Relaxed surfaces of CsCuHfSe3 (P21/m)

Miller indices refer to the conventional cell with roughly a = 9.3 Å, b = 3.9 Å, c = 10.3 Å, beta = 119.1°. A slab's termination, or an adsorbate's site, needn't be the most stable one. Unless it was free, the lattice is the bulk crystal's, which may come from another functional.

A (001) slab with CO added as an adsorbate (CCs4Cu4Hf4OSe12), relaxed in r2SCAN+rVV10 with the first 12 atoms held:
26
Lattice="7.7931 0 0 0 9.2468 0 0 0 22.8478" pbc="T T F"
Se 0.974 5.896 6.757
Se 4.871 5.896 6.757
Se 0.974 2.41 6.929
Se 4.871 2.41 6.929
Hf 2.922 4.216 7.374
Hf 6.819 4.216 7.374
Cs 2.922 8.731 7.686
Cs 6.819 8.731 7.686
Cu 0.974 2.887 9.313
Cu 4.871 2.887 9.313
Se 2.922 4.32 9.891
Se 6.819 4.32 9.891
Se 0.978 0.682 10.47
Se 4.874 0.693 10.489
Cu 2.903 2.113 11.054
Cu 6.847 2.113 11.055
Cs 0.978 5.632 12.594
Cs 4.874 5.625 12.593
Hf 4.875 0.858 12.998
Hf 0.976 0.883 13.056
Se 2.952 2.696 13.41
Se 6.8 2.697 13.411
Se 2.95 8.426 13.654
Se 6.803 8.426 13.657
C 1.004 0.977 15.376
O 1.019 1.025 16.506

A (001) slab with CO added as an adsorbate (CCs4Cu4Hf4OSe12), relaxed in r2SCAN+rVV10 with the first 12 atoms held:
26
Lattice="7.7931 0 0 0 9.2468 0 0 0 22.8478" pbc="T T F"
Se 0.974 5.896 6.757
Se 4.871 5.896 6.757
Se 0.974 2.41 6.929
Se 4.871 2.41 6.929
Hf 2.922 4.216 7.374
Hf 6.819 4.216 7.374
Cs 2.922 8.731 7.686
Cs 6.819 8.731 7.686
Cu 0.974 2.887 9.313
Cu 4.871 2.887 9.313
Se 2.922 4.32 9.891
Se 6.819 4.32 9.891
Se 0.974 0.687 10.474
Se 4.871 0.686 10.473
Cu 2.923 2.123 11.043
Cu 6.819 2.124 11.043
Cs 0.975 5.563 12.632
Cs 4.871 5.554 12.667
Hf 0.974 0.816 12.991
Hf 4.872 0.821 12.991
Se 2.922 2.628 13.42
Se 6.821 2.628 13.421
Se 2.924 8.39 13.631
Se 6.819 8.391 13.634
C 0.965 6.475 15.94
O 0.955 7.033 16.918
